Relaxed structures from a DFT study of CH3C(C)CH3 adsorbed on Rh(111)

They can include metastable forms and reference structures, such as a clean host or a free molecule. Learned potentials proposed many of the starting structures, and made any amorphous part.

A slab (C4H6Rh64), relaxed in rev-vdW-DF2 with the first 32 atoms held:
74
Lattice="10.7803 0 0 -5.3901 9.336 0 0 0 22.5" pbc="T T F"
Rh 0 1.556 6
Rh 2.695 1.556 6
Rh 5.39 1.556 6
Rh 8.085 1.556 6
Rh -1.347 3.89 6
Rh 1.347 3.89 6
Rh 4.043 3.89 6
Rh 6.738 3.89 6
Rh -2.695 6.224 6
Rh 0 6.224 6
Rh 2.695 6.224 6
Rh 5.39 6.224 6
Rh -4.043 8.558 6
Rh -1.348 8.558 6
Rh 1.348 8.558 6
Rh 4.043 8.558 6
Rh 1.347 0.778 8.2
Rh 4.043 0.778 8.2
Rh 6.738 0.778 8.2
Rh 9.433 0.778 8.2
Rh 0 3.112 8.2
Rh 2.695 3.112 8.2
Rh 5.39 3.112 8.2
Rh 8.085 3.112 8.2
Rh -1.347 5.446 8.2
Rh 1.347 5.446 8.2
Rh 4.043 5.446 8.2
Rh 6.738 5.446 8.2
Rh -2.695 7.78 8.2
Rh 0 7.78 8.2
Rh 2.695 7.78 8.2
Rh 5.39 7.78 8.2
Rh 2.684 0 10.362
Rh 1.339 2.338 10.367
Rh 4.038 2.341 10.362
Rh 6.734 2.337 10.37
Rh 9.428 2.337 10.364
Rh -0.002 4.673 10.366
Rh 2.7 4.67 10.366
Rh 5.379 4.671 10.36
Rh 8.077 4.673 10.364
Rh -1.353 7.005 10.372
Rh 1.356 7.006 10.368
Rh 4.036 6.999 10.358
Rh 6.72 7.005 10.368
Rh 0.003 9.335 10.361
Rh 2.7 9.333 10.38
Rh 5.378 9.332 10.383
Rh -0.004 1.58 12.534
Rh 2.689 1.56 12.528
Rh 5.38 1.563 12.529
Rh 8.074 1.582 12.535
Rh -1.354 3.9 12.53
Rh 1.342 3.903 12.539
Rh 4.036 3.856 12.528
Rh 6.727 3.899 12.541
Rh -2.701 6.228 12.537
Rh -0.007 6.226 12.536
Rh -4.02 8.582 12.526
Rh -1.357 8.563 12.53
Rh 1.305 8.587 12.526
Rh 2.651 6.206 12.621
Rh 5.424 6.198 12.621
Rh 4.033 8.617 12.622
C 4.042 6.961 13.805
C 4.034 7.942 14.822
H -4.576 8.036 14.993
H 1.863 8.006 14.996
C 2.766 8.28 15.566
C 5.299 8.298 15.565
H 8.117 0.019 15.8
H 10.713 0.037 15.799
H 2.743 7.728 16.524
H 5.33 7.745 16.522

A slab (C4H6Rh64), relaxed in rev-vdW-DF2 with the first 32 atoms held:
74
Lattice="10.7803 0 0 -5.3901 9.336 0 0 0 22.5" pbc="T T F"
Rh 0 1.556 6
Rh 2.695 1.556 6
Rh 5.39 1.556 6
Rh 8.085 1.556 6
Rh -1.347 3.89 6
Rh 1.347 3.89 6
Rh 4.043 3.89 6
Rh 6.738 3.89 6
Rh -2.695 6.224 6
Rh 0 6.224 6
Rh 2.695 6.224 6
Rh 5.39 6.224 6
Rh -4.043 8.558 6
Rh -1.348 8.558 6
Rh 1.348 8.558 6
Rh 4.043 8.558 6
Rh 1.347 0.778 8.2
Rh 4.043 0.778 8.2
Rh 6.738 0.778 8.2
Rh 9.433 0.778 8.2
Rh 0 3.112 8.2
Rh 2.695 3.112 8.2
Rh 5.39 3.112 8.2
Rh 8.085 3.112 8.2
Rh -1.347 5.446 8.2
Rh 1.347 5.446 8.2
Rh 4.043 5.446 8.2
Rh 6.738 5.446 8.2
Rh -2.695 7.78 8.2
Rh 0 7.78 8.2
Rh 2.695 7.78 8.2
Rh 5.39 7.78 8.2
Rh 2.689 0.004 10.365
Rh 5.382 0.001 10.367
Rh 1.345 2.343 10.367
Rh 4.035 2.334 10.357
Rh 6.728 2.338 10.366
Rh 9.426 2.338 10.362
Rh 0 4.674 10.364
Rh 2.701 4.67 10.372
Rh 5.382 4.673 10.367
Rh 8.077 4.675 10.366
Rh -4.046 7.008 10.357
Rh -1.353 7.008 10.367
Rh 1.35 7.001 10.39
Rh 4.043 6.996 10.372
Rh 2.69 9.333 10.364
Rh 5.381 9.333 10.367
Rh -0.004 1.558 12.528
Rh 2.688 1.574 12.528
Rh 5.369 1.577 12.534
Rh 8.076 1.56 12.527
Rh -1.356 3.896 12.527
Rh 1.304 3.882 12.531
Rh 6.771 3.871 12.537
Rh -2.724 6.232 12.534
Rh -0.031 6.233 12.533
Rh -4.062 8.555 12.528
Rh -1.367 8.569 12.534
Rh 1.324 8.58 12.533
Rh 4.027 8.6 12.531
Rh 4.051 3.878 12.633
Rh 5.405 6.222 12.633
Rh 2.617 6.269 12.651
C 4.057 5.437 13.848
C 3.201 5.932 14.852
H 2.046 4.093 15.023
H 4.212 7.855 15.018
C 2.257 5.014 15.59
C 3.524 7.21 15.588
H 1.308 5.527 15.807
H 2.605 7.774 15.808
H 2.709 4.723 16.556
H 4.006 6.965 16.552
